Relaxed surfaces of Rb5Zr4F21 (P21)

Miller indices refer to the conventional cell with roughly a = 7.9 Å, b = 11.2 Å, c = 11.5 Å, beta = 98.3°. A slab's termination, or an adsorbate's site, needn't be the most stable one. Unless it was free, the lattice is the bulk crystal's, which may come from another functional.

A (10-1) slab (84 F, 20 Rb and 16 Zr atoms), relaxed in r2SCAN+rVV10 with the first 56 atoms held:
120
Lattice="11.0445 0 0 0 12.8497 0 0 0 30.7363" pbc="T T F"
F 1.33 0.16 12.164
F 8.634 2.622 12.382
F 10.325 8.572 12.37
Rb 5.618 2.037 13.127
F 3.898 12.683 13.142
F 7.195 4.475 13.208
F 8.828 6.416 13.203
F 10.972 2.975 13.414
Rb 9.394 0.254 13.548
Zr 9.16 4.252 13.513
Rb 5.559 10.506 13.469
F 2.292 2.026 13.602
Zr 8.776 8.418 13.613
Rb 1.841 8.601 13.557
F 0.856 11.176 13.84
F 2.22 5.915 13.93
F 8.683 10.374 13.856
Rb 5.154 6.08 13.98
Zr 2.082 12.784 14.016
Zr 1.68 4.002 14.061
F 10.896 5.162 14.369
F 3.631 3.891 14.482
F 7.002 8.159 14.495
F 6.86 0.005 14.774
F 8.794 2.819 15.028
F 0.617 0.65 15.135
F 9.75 8.139 15.298
F 2.96 11.303 15.279
F 4.228 8.325 15.438
F 8.482 5.161 15.457
F 6.139 2.964 15.602
F 3.271 0.795 15.709
F 1.337 3.609 15.962
F 1.48 8.305 16.242
F 9.154 12.573 16.255
F 5.374 11.302 16.367
Zr 7.604 3.68 16.72
Zr 7.202 12.462 16.675
Rb 10.677 10.384 16.756
F 7.742 10.549 16.806
F 6.378 5.288 16.896
F 3.16 6.09 16.88
F 7.814 1.589 17.135
Zr 3.254 8.046 17.124
Rb 3.872 3.36 17.188
Rb 7.363 7.863 17.179
Zr 3.638 12.212 17.223
F 5.45 0.639 17.322
Rb 0.036 5.958 17.267
F 3.306 10.048 17.533
F 1.673 11.989 17.528
Rb 0.095 1.577 17.61
F 9.42 3.781 17.594
F 3.112 0.992 18.355
F 4.803 7.892 18.366
F 6.853 3.454 18.572
F 6.935 9.258 7.962
F 9.28 12.275 8.322
F 6.332 0.008 8.583
F 4.61 4.269 8.875
F 3.396 9.614 8.881
F 1.493 4.532 9.325
F 8.369 1.996 9.412
Zr 7.991 0.054 9.638
F 9.306 9.004 9.591
F 5.486 7.628 9.717
F 7.918 6.918 9.787
Zr 7.314 8.839 9.773
Rb 10.742 6.701 10.047
Zr 3.244 4.327 10.244
Rb 7.16 4.355 10.247
F 7.767 10.88 10.216
Rb 4.128 12.467 10.158
F 3.074 2.349 10.258
F 3.322 6.414 10.295
Zr 3.766 8.573 10.488
F 5.537 9.844 10.584
Rb 0.023 2.301 10.655
F 1.766 8.313 10.716
Rb 0.204 10.695 10.67
F 9.587 12.848 10.927
F 6.767 0.33 11.268
F 3.185 10.242 11.548
F 4.66 4.33 11.661
F 9.879 4.712 11.677
F 7.549 8.653 11.923
F 1.927 4.209 11.95
F 4.335 8.05 12.353
F 9.857 8.414 18.383
F 2.027 7.811 18.814
F 7.45 12.255 18.786
F 4.357 11.752 19.059
F 10.182 12.134 19.076
F 8.708 6.221 19.189
F 1.245 3.285 19.468
F 4.065 3.616 19.809
F 7.289 8.151 20.02
Rb 5.545 1.313 20.081
Rb 5.726 5.769 20.066
F 0.014 6.62 20.152
Zr 9.288 7.891 20.248
F 8.844 10.05 20.441
F 8.596 1.265 20.479
F 2.245 5.584 20.521
Rb 1.638 12.109 20.49
Zr 8.766 12.137 20.493
Rb 9.65 3.997 20.578
Rb 5.22 9.763 20.689
F 2.396 9.546 20.95
Zr 1.792 7.625 20.964
F 11.008 8.836 21.02
Zr 2.468 3.561 21.098
F 3.784 7.46 21.145
F 2.847 1.618 21.324
F 7.015 11.932 21.411
F 8.918 6.85 21.856
F 10.133 12.195 21.861
F 0.81 3.606 22.154
F 3.758 4.189 22.415
F 1.412 7.206 22.774

A (001) slab (42 F, 10 Rb and 8 Zr atoms), relaxed in r2SCAN+rVV10 with the first 24 atoms held:
60
Lattice="7.7223 0 0 0 11.0445 0 0 0 28.4384" pbc="T T F"
F 1.961 9.154 11.963
F 4.41 3.112 12.101
F 3.333 5.45 12.273
F 0.785 6.86 12.905
Rb 4.026 0.095 12.967
Zr 0.081 2.082 13.197
F 1.98 3.271 13.166
F 3.612 7.814 13.199
F 1.405 0.617 13.306
F 6.984 3.898 13.517
Rb 7.54 9.394 13.699
F 5.755 6.853 14.175
F 6.273 1.33 14.263
Rb 4.488 3.872 14.74
F 5.044 9.42 14.922
F 2.901 6.139 15.132
F 0.694 2.292 15.239
Zr 4.224 7.604 15.241
F 2.326 8.794 15.273
F 3.521 1.337 15.533
Rb 0.28 5.618 15.471
F 0.973 10.972 16.166
F 7.618 8.634 16.337
F 2.345 3.631 16.475
F 3.984 9.123 8.155
F 6.671 10.279 8.815
F 6.197 7.255 8.911
Zr 5.392 8.925 9.519
Rb 1.694 10.37 9.476
Rb 5.543 1.849 9.67
F 3.834 4.266 9.776
F 1.314 7.702 10.004
F 2.765 1.866 10.382
F 4.368 10.474 10.389
F 3.995 7.576 10.513
F 1.475 5.314 10.768
F 0.578 2.938 11.243
Zr 2.653 3.666 11.238
F 6.301 8.735 11.302
Rb 6.225 5.826 11.487
Zr 2.271 7.216 11.638
F 6.85 0.938 11.85
F 5.178 6.46 16.588
Zr 2.035 1.694 16.801
Rb 5.803 0.303 16.952
F 5.727 3.213 17.136
F 3.728 8.46 17.195
Zr 1.652 9.188 17.201
F 2.831 10.836 17.671
F 0.311 2.054 17.926
F 7.66 4.952 18.049
F 1.541 7.388 18.057
F 2.992 2.179 18.434
F 0.472 9.788 18.663
Rb 6.485 7.372 18.768
Zr 6.636 3.403 18.919
Rb 2.612 4.848 18.963
F 5.832 1.733 19.527
F 5.357 4.756 19.624
F 0.322 3.601 20.283

A (100) slab (84 F, 20 Rb and 16 Zr atoms), relaxed in r2SCAN+rVV10:
120
Lattice="11.0445 0 0 0 11.4832 0 0 0 31.2866" pbc="T T F"
F 3.059 2.865 8.242
F 4.581 5.335 8.247
Rb 0.307 2.4 8.38
F 0.981 11.254 8.476
F 1.472 5.129 8.595
F 3.692 10.688 8.761
F 0.819 8.762 9.022
Zr 3.205 4.493 9.33
Rb 9.564 10.572 9.544
Rb 6.959 4.872 9.642
Zr 2.082 10.13 9.749
F 8.669 1.664 9.779
F 3.186 8.288 9.881
F 7.949 7.286 9.987
Rb 5.291 0.844 10.222
F 6.941 9.973 10.324
F 9.737 3.895 10.35
Rb 10.849 6.556 10.4
F 2.293 0.741 10.503
F 4.61 3.592 10.453
F 1.833 3.459 10.664
F 3.23 5.926 10.796
F 5.561 7.342 10.794
F 10.936 1.472 10.932
F 0.694 10.296 11.185
F 7.13 2.79 11.452
Zr 7.278 8.444 11.498
F 9.283 8.654 11.504
Zr 9.097 2.448 11.625
F 3.308 9.924 11.591
Zr 3.729 7.811 11.887
F 1.742 7.557 12.023
F 8.746 0.416 12.102
Zr 1.634 1.929 12.115
F 3.572 1.542 12.436
F 8.716 4.429 12.589
F 5.504 8.835 12.634
F 6.076 0.28 12.742
F 10.804 2.817 12.863
F 7.556 6.857 12.858
F 4.397 6.281 13.032
F 7.791 9.71 13.113
Rb 5.185 3.539 13.327
F 10.44 6.463 13.294
F 2.177 3.398 13.357
F 1.221 0.56 13.469
Rb 0.087 9.313 13.583
F 8.388 2.134 13.726
F 3.257 8.411 13.798
Zr 7.598 0.164 13.998
Zr 8.81 5.731 14.168
Rb 3.809 11.045 14.287
Rb 1.903 5.899 14.39
F 7.043 5.054 14.813
F 9.427 11.272 14.75
F 6.435 1.363 15.161
F 8.714 7.318 15.334
F 9.764 4.569 15.433
Rb 5.61 7.513 15.43
F 6.865 10.363 15.365
Rb 0.088 1.673 15.856
F 4.242 4.616 15.853
F 1.343 10.305 15.921
F 3.192 1.867 15.952
F 0.913 7.823 16.126
F 1.521 4.131 16.474
F 3.905 9.397 16.536
Rb 7.425 3.287 16.897
Rb 9.331 9.624 17
Zr 3.287 3.454 17.118
Zr 2.076 9.021 17.288
F 8.779 0.775 17.489
F 2.866 7.051 17.56
Rb 5.609 11.356 17.703
F 6.743 8.625 17.818
F 7.699 5.788 17.93
F 4.918 2.723 17.992
Rb 10.707 5.647 17.96
F 2.269 10.958 18.173
F 9.919 2.905 18.255
F 2.033 2.329 18.428
F 5.282 6.369 18.423
F 0.554 8.906 18.544
F 11.027 0.351 18.653
F 3.194 4.757 18.698
F 9.094 7.644 18.851
Zr 7.157 7.257 19.171
F 3.223 8.769 19.184
F 7.264 1.629 19.263
Zr 9.252 1.375 19.399
Zr 3.575 6.738 19.662
F 8.83 10.745 19.695
F 3.761 0.531 19.783
Zr 1.756 0.742 19.789
F 1.608 6.396 19.835
F 6.216 10.373 20.102
F 5.414 7.714 20.355
F 0.038 1.844 20.493
F 8.752 3.26 20.491
F 7.356 5.727 20.622
F 10.133 5.593 20.834
F 7.816 8.445 20.784
Rb 5.327 2.63 20.886
F 4.214 5.291 20.936
F 1.418 10.696 20.962
Rb 10.813 8.342 21.064
F 2.426 1.899 21.3
F 8.708 0.898 21.406
F 3.147 7.522 21.507
Zr 7.604 10.539 21.537
Rb 1.437 4.313 21.645
Rb 4.042 10.097 21.743
Zr 8.727 4.693 21.956
F 6.341 0.424 22.264
F 9.214 9.98 22.526
F 6.994 4.056 22.691
F 6.503 9.415 22.81
Rb 5.83 6.786 22.907
F 10.104 3.851 23.04
F 8.581 6.321 23.045

A (010) slab (42 F, 10 Rb and 8 Zr atoms), relaxed in r2SCAN+rVV10 with the first 21 atoms held:
60
Lattice="7.7223 0 0 1.7082 11.3554 0 0 0 26.8688" pbc="T T F"
F 3.618 5.086 11.328
Zr 4.356 3.028 11.661
F 5.761 9.099 11.654
F 0.97 0.703 11.921
Rb 7.904 10.835 11.895
F 0.959 5.628 12.25
F 5.739 4.293 12.405
F 3.344 7.381 12.825
Rb 6.342 6.93 13.177
F 3.174 3.432 13.397
F 5.042 1.947 13.472
Rb 7.962 2.779 13.581
Rb 3.696 10.103 13.64
F 6.317 10.442 14.162
F 8.548 8.995 14.401
F 7.463 0.044 14.875
F 2.493 1.314 14.882
F 7.77 5.334 15.025
Zr 3.989 2.551 15.225
F 4.909 7.987 15.218
Rb 2.282 6.852 15.386
F 4.509 8.977 7.928
Rb 1.692 8.83 8.446
F 2.92 0.941 8.534
Rb 5.653 1.36 8.455
F 0.603 2.424 9.03
F 6.913 10.095 9.155
F 1.825 11.35 9.424
F 1.662 6.198 9.478
F 6.522 7.339 9.467
F 4.576 3.461 9.704
Zr 5.392 8.941 9.696
Rb 7.158 4.646 9.974
Zr 1.695 1.111 10.081
F 3.842 7.606 10.145
F 3.987 10.365 10.231
F 2.203 2.95 10.974
F 3.692 1.068 11.112
F 6.117 2.112 11.12
F 1.285 8.33 11.158
Zr 2.339 6.643 11.31
F 5.765 3.698 15.49
F 3.244 4.334 15.727
Zr 7.639 10.342 15.69
F 5.304 1.054 15.81
F 0.514 2.933 16.438
F 7.231 8.42 16.49
Zr 7.204 4.574 16.817
F 5.761 10.321 16.767
F 3.455 9.306 16.909
F 6.053 6.258 17.06
F 3.556 2.281 17.155
Zr 5.165 8.298 17.212
Rb 1.451 0.523 17.424
F 8.492 10.666 17.422
F 1.003 5.353 17.763
F 3.763 6.967 17.755
F 6.177 3.811 18.304
Rb 3.514 4.532 18.651
F 5.705 8.597 19.043

A (101) slab (84 F, 20 Rb and 16 Zr atoms), relaxed in r2SCAN+rVV10 with the first 56 atoms held:
120
Lattice="11.0445 0 0 0 14.7607 0 0 0 29.4407" pbc="T T F"
F 10.972 9.612 12.086
Rb 7.363 12.925 12.098
F 7.814 5.644 12.221
Zr 3.254 13.046 12.246
F 1.48 13.961 12.151
Rb 0.095 5.2 12.391
F 8.794 8.06 12.556
F 1.978 11.402 12.614
F 4.803 11.839 12.577
F 6.139 7.585 12.909
F 9.905 11.863 13.048
Rb 5.559 2.602 13.129
F 8.683 2.194 13.155
F 3.631 8.973 13.339
Zr 1.68 9.405 13.282
Zr 9.16 10.006 13.304
F 7.195 10.374 13.394
F 1.337 7.497 13.642
F 0.856 2.514 13.891
Rb 3.872 6.269 13.879
Zr 7.604 6.823 13.996
F 3.306 13.43 14.254
Rb 10.677 14.276 14.269
F 9.42 6.053 14.423
F 7.742 14.293 14.44
F 6.853 5.025 14.493
F 10.896 9.562 14.471
F 2.96 1.231 14.556
F 1.33 4.762 14.948
F 8.482 8.555 14.885
F 5.374 0.225 14.969
F 3.898 3.733 15.018
F 2.22 10.254 15.001
Rb 5.154 10.271 15.172
F 8.828 11.117 15.187
Zr 2.082 2.964 15.444
F 6.378 7.273 15.55
Rb 9.394 3.518 15.562
F 6.86 2.29 15.799
F 1.673 14.174 16.047
F 9.154 0.813 16.102
Zr 3.638 14.541 16.137
Zr 7.202 0.382 16.159
Rb 0.036 7.185 16.311
F 3.16 7.593 16.286
F 4.383 12.685 16.392
F 0.617 2.202 16.532
F 7.5 13.146 16.827
F 3.271 1.726 16.885
F 10.325 12.708 16.864
Rb 5.618 4.587 17.05
F 2.292 4.143 17.22
Zr 8.776 11.501 17.195
F 7.002 10.587 17.29
Rb 1.841 11.622 17.342
F 5.45 0.175 17.355
F 0.755 7.413 8.022
Rb 10.471 4.08 8.443
F 7.694 4.571 8.49
F 2.847 6.122 8.695
F 3.692 8.829 8.859
F 5.322 5.272 9.082
F 9.037 1.631 9.249
F 0.915 9.66 9.187
Zr 2.013 7.989 9.435
F 1.882 4.009 9.709
Rb 9.505 8.348 9.713
F 6.954 7.278 9.973
F 4.286 3.031 10.243
Zr 3.617 4.896 10.219
Zr 7.167 5.329 10.218
F 9.17 5.695 10.159
F 3.061 12.52 10.37
Rb 0.149 11.979 10.483
F 0.748 7.056 10.673
F 7.533 3.364 10.914
F 3.425 6.871 10.915
F 10.473 2.829 11.124
Rb 5.29 9.322 11.075
Zr 8.795 1.689 11.208
F 7.059 0.735 11.345
F 2.289 9.156 11.269
F 8.664 10.441 11.339
Rb 2.009 1.819 11.454
F 5.421 5.092 11.477
F 9.712 14.703 11.524
F 4.212 14.713 11.898
F 2.89 4.478 12.069
F 8.413 5.309 17.372
F 9.734 9.835 17.542
F 4.19 9.845 17.917
F 10.943 4.695 17.964
Rb 7.532 7.968 17.987
F 1.536 9.052 18.096
F 3.142 14.107 18.102
F 7.811 0.63 18.171
Zr 3.273 8.098 18.232
F 4.95 6.958 18.317
Rb 10.812 0.465 18.366
F 8.947 2.915 18.526
F 2.011 6.422 18.527
F 6.27 2.731 18.768
Rb 5.671 12.568 18.958
F 8.583 12.027 19.071
Zr 1.645 4.458 19.223
Zr 9.139 4.891 19.222
F 9.808 6.755 19.198
F 3.647 4.092 19.282
F 1.432 2.509 19.468
Rb 3.982 1.438 19.728
F 7.405 5.777 19.732
Zr 7.535 1.798 20.006
F 3.514 8.156 20.192
F 6.437 0.127 20.254
F 10.844 4.515 20.359
F 9.214 0.958 20.582
F 8.369 3.665 20.745
F 2.171 5.215 20.951
Rb 4.948 5.707 20.998
F 6.277 2.374 21.419

A (110) slab (84 F, 20 Rb and 16 Zr atoms), relaxed in r2SCAN+rVV10 with the first 44 atoms held:
120
Lattice="11.4832 0 0 -1.1488 13.4274 0 0 0 28.5032" pbc="T T F"
F 5.499 8.022 11.839
F 4.767 3.228 11.985
F 6.331 5.225 12.002
Zr 0.819 5.277 12.089
F 2.538 1.649 12.333
Rb 8.243 7.384 12.35
F 10.025 9.536 12.439
F 8.744 3.637 12.516
Rb 11.277 0.946 12.749
F 6.065 10.661 12.769
F 6.468 1.417 13.003
Zr 6.692 3.544 13.026
F 10.856 6.295 12.959
Rb 2.071 12.418 12.99
F 2.435 5.419 13.244
F 3.411 9.687 13.238
F 0.479 3.826 13.422
F 7.515 13.419 13.553
Rb 4.817 6.468 14.095
Rb 0.486 8.756 14.231
F 7.33 5.045 14.272
Rb 8.444 10.857 14.305
F -0.441 11.749 14.259
F 4.453 12.843 14.271
F 5.235 3.602 14.419
F 7.659 2.531 14.746
Zr 7.218 0.446 14.813
F 1.706 0.509 14.892
Rb 2.538 3.084 15.027
F 9.191 7.741 15.038
F 6.72 8.278 14.981
F 10.552 1.962 15.137
Rb 9.927 4.686 15.09
F 2.984 7.893 15.521
F 1.653 11.102 15.556
F 6.409 12.114 15.699
F 0.823 6.054 15.816
Rb 4.35 10.351 15.827
Zr 0.196 12.385 16.103
F 9.627 12.895 16.196
F 5.855 1.114 16.302
F 8.534 0.821 16.431
F -0.771 10.418 16.443
F 3.477 5.272 16.562
F 8.514 9.49 7.073
F 5.668 10.413 7.381
F 0.647 7.204 8.013
Rb 9.414 6.874 8.175
Rb 1.385 4.424 8.271
F 1.668 9.521 8.493
Zr 7.264 10.015 8.459
Rb 3.295 11.576 8.556
F 10.268 3.354 8.718
F 6.857 8.055 8.699
F 7.609 11.972 8.678
F 7.846 4.235 8.814
F 10.41 11.032 8.829
Rb 11.071 0.294 8.953
F 4.05 3.476 9.164
F 2.82 6.653 9.31
F 1.911 1.761 9.528
Rb 5.453 5.847 9.577
Zr 1.393 8.002 9.724
F -0.677 8.504 9.923
F 5.841 10.256 10.044
F 8.53 9.66 10.088
F 0.35 6.043 10.182
F 4.498 0.77 10.259
Zr 9.03 3.62 10.304
F 3.335 8.95 10.367
F 9.414 1.633 10.586
F 9.076 5.598 10.592
Zr 3.428 2.356 10.698
Zr 10.48 10.531 10.745
F 7.116 2.931 10.91
F 2.195 4.084 10.956
F 0.094 12.211 10.966
Rb 6.368 13.13 11.035
F 10.992 3.86 11.129
F 0.961 9.806 11.069
F 3.915 11.582 11.168
F 9.1 11.888 11.324
F 1.601 7.317 11.747
Zr 4.637 9.793 11.731
Zr 7.915 7.887 16.571
F 2.191 13.232 16.739
F 7.81 9.858 16.758
F 8.373 5.945 16.944
Zr 2.231 6.751 17.03
F 5.968 6.998 17.043
Zr 10.513 1.558 17.092
Rb 6.444 3.924 17.142
F 1.008 8.447 17.283
F 0.966 0.689 17.371
F 3.917 2.471 17.438
F 0.316 3.086 17.416
F 9.833 8.217 17.438
F 9.273 3.09 17.504
Zr 4.65 0.695 18.031
F 0.484 11.634 18.046
F 4.343 12.302 18.248
F 3.536 7.732 18.284
Zr -0.398 9.653 18.439
Rb 7.262 11.904 18.405
F 1.321 5.901 18.575
F 5.504 9.285 18.62
F 7.597 7.922 18.661
F 10.025 0.673 18.777
F 6.152 1.573 18.927
F 4.603 5.544 18.992
F 9.608 10.714 19.12
Zr 5.59 7.282 19.158
Rb 2.39 3.517 19.325
Rb 9.673 5.833 19.312
F 3.512 0.746 19.607
F 1.177 9.827 19.619
F 10.693 8.256 19.785
F 6.863 6.091 20.101
Rb 3.607 10.362 20.208
F 4.815 7.944 20.831

A (102) slab (126 F, 30 Rb and 24 Zr atoms), relaxed in r2SCAN+rVV10 with the first 70 atoms held:
180
Lattice="11.0445 0 0 0 20.5709 0 0 0 28.7082" pbc="T T F"
Rb 5.154 6.272 12.077
F 8.683 13.253 12.076
Rb 5.618 0.287 12.233
Rb 5.559 13.651 12.169
Rb 0.095 16.352 12.213
F 7.814 16.826 12.177
Rb 0.036 2.988 12.276
F 8.828 7.078 12.335
F 2.292 20.384 12.268
F 3.16 3.386 12.37
Rb 10.677 10.367 12.369
F 7.742 10.334 12.537
F 8.634 1.086 12.743
F 0.856 13.347 12.873
F 2.96 11.927 13.139
F 10.972 0.093 13.194
F 5.374 10.844 13.244
F 8.794 19.042 13.197
F 6.139 18.485 13.397
F 4.383 8.23 13.942
Rb 3.872 16.945 13.946
F 1.673 9.756 14.041
F 1.337 18.19 14.074
F 1.978 1.654 14.217
Rb 7.363 3.261 14.163
F 7.002 5.962 14.196
Zr 3.638 10.081 14.234
F 6.853 15.577 14.174
Zr 7.604 17.442 14.218
F 3.631 19.69 14.21
F 4.803 2.083 14.308
Zr 3.254 3.335 14.34
F 9.75 5.16 14.255
F 3.898 14.189 14.304
Zr 1.68 20.12 14.28
Zr 8.776 6.865 14.368
F 10.325 8.117 14.4
Zr 7.202 10.651 14.428
F 9.42 16.582 14.405
Zr 9.16 0.118 14.475
F 1.48 4.238 14.512
F 4.228 5.04 14.453
Rb 1.841 6.939 14.545
F 7.5 8.546 14.491
F 9.154 11.08 14.499
Zr 2.082 13.329 14.49
F 1.33 15.194 14.534
F 6.86 12.581 14.634
F 7.195 0.444 14.667
F 9.905 1.97 14.766
Rb 9.394 13.825 14.763
F 0.617 12.285 15.311
F 5.45 10.107 15.514
F 3.271 11.728 15.511
F 10.896 19.927 15.464
F 8.482 18.844 15.569
F 6.378 17.424 15.836
F 3.112 9.114 15.965
F 2.22 20.437 16.171
F 8.683 6.814 16.338
Rb 5.154 20.403 16.34
F 3.306 3.122 16.373
Rb 5.559 7.212 16.432
F 7.814 10.386 16.44
Rb 0.095 9.913 16.476
F 2.292 13.945 16.531
Rb 5.618 14.419 16.495
Rb 0.036 17.12 16.539
Rb 10.677 3.928 16.631
F 3.16 17.518 16.633
F 1.883 5.116 8.105
F 2.956 9.928 8.148
Rb 10.433 16.305 8.147
Rb 0.422 2.621 8.208
F 9.047 13.809 8.173
Rb 0.024 9.347 8.296
F 7.686 16.851 8.29
F 1.69 20.518 8.32
F 6.695 3.908 8.543
F 8.645 7.559 8.758
F 2.858 18.294 8.903
F 0.053 6.652 9.014
F 5.309 17.321 9.034
F 9.287 4.784 9.112
F 1.91 15.937 9.214
Rb 4.223 2.997 9.616
F 4.289 14.848 9.559
F 3.782 5.691 9.757
F 2.14 7.975 9.844
F 9.365 2.387 9.934
F 9.714 11.548 9.859
F 7.059 12.372 9.922
Zr 1.818 5.858 9.972
Rb 7.336 9.707 9.955
Zr 3.607 16.653 10.015
F 3.879 0.353 10.09
F 6.915 1.752 10.138
Zr 7.741 3.576 10.145
F 4.915 8.592 10.075
Zr 3.303 9.739 10.071
Zr 8.794 13.316 10.073
F 4.227 11.456 10.236
Zr 7.155 17.093 10.167
F 9.146 17.487 10.207
Zr 2.164 19.921 10.157
F 1.575 3.898 10.293
F 7.382 5.907 10.329
Zr 9.356 6.516 10.297
F 1.49 10.61 10.326
Rb 2.023 13.327 10.349
F 10.478 14.429 10.319
F 7.548 15.007 10.267
F 0.897 0.898 10.457
F 6.893 19.007 10.49
F 10.018 8.406 10.648
F 0.693 18.629 10.572
Rb 9.372 20.246 10.591
F 3.383 18.343 11.248
F 0.023 5.827 11.259
F 5.404 16.497 11.296
F 6.303 3.748 11.559
F 8.895 4.486 11.611
F 2.85 15.75 11.669
F 2.422 6.197 11.88
F 3.295 9.542 12.117
F 8.817 0.658 16.591
F 7.944 4.003 16.829
F 8.372 15.02 17.039
F 3.373 5.714 17.097
F 0.781 6.452 17.149
F 5.545 4.373 17.449
F 10.927 14.273 17.412
F 8.905 12.428 17.46
F 4.496 1.794 18.06
Rb 3.85 10.525 18.118
F 6.215 12.141 18.136
F 1.371 11.763 18.219
F 6.419 9.302 18.252
Zr 3.833 3.684 18.411
F 1.86 4.293 18.379
F 7.098 6.302 18.415
F 2.026 15.763 18.442
F 4.956 16.342 18.389
Rb 7.545 17.444 18.359
F 7.012 20.161 18.382
F 3.624 13.283 18.502
Zr 1.633 13.678 18.542
F 9.749 19.314 18.473
Zr 8.826 0.461 18.637
F 10.437 1.608 18.633
Zr 2.219 6.623 18.563
F 1.392 8.448 18.57
F 9.401 9.847 18.618
Zr 7.686 10.85 18.551
Zr 3.272 17.455 18.635
Zr 7.34 4.341 18.736
Zr 9.129 14.118 18.693
Rb 1.814 0.493 18.754
F 3.842 7.813 18.775
F 1.537 18.399 18.786
F 4.192 19.223 18.849
F 7.662 2.225 18.864
F 9.304 4.509 18.951
Rb 9.745 7.203 19.093
F 9.811 15.923 19.15
F 7.432 14.834 19.494
F 3.765 5.416 19.596
F 5.575 3.548 19.694
F 10.831 13.45 19.674
F 8.381 12.477 19.806
F 3.123 2.641 19.95
F 1.173 6.292 20.165
Rb 5.547 0.853 20.412
F 7.212 10.253 20.388
F 2.164 13.92 20.418
Rb 5.944 7.579 20.501
F 3.525 16.962 20.535
F 8.478 0.272 20.56
F 7.405 5.084 20.603
Rb 4.911 14.466 20.561
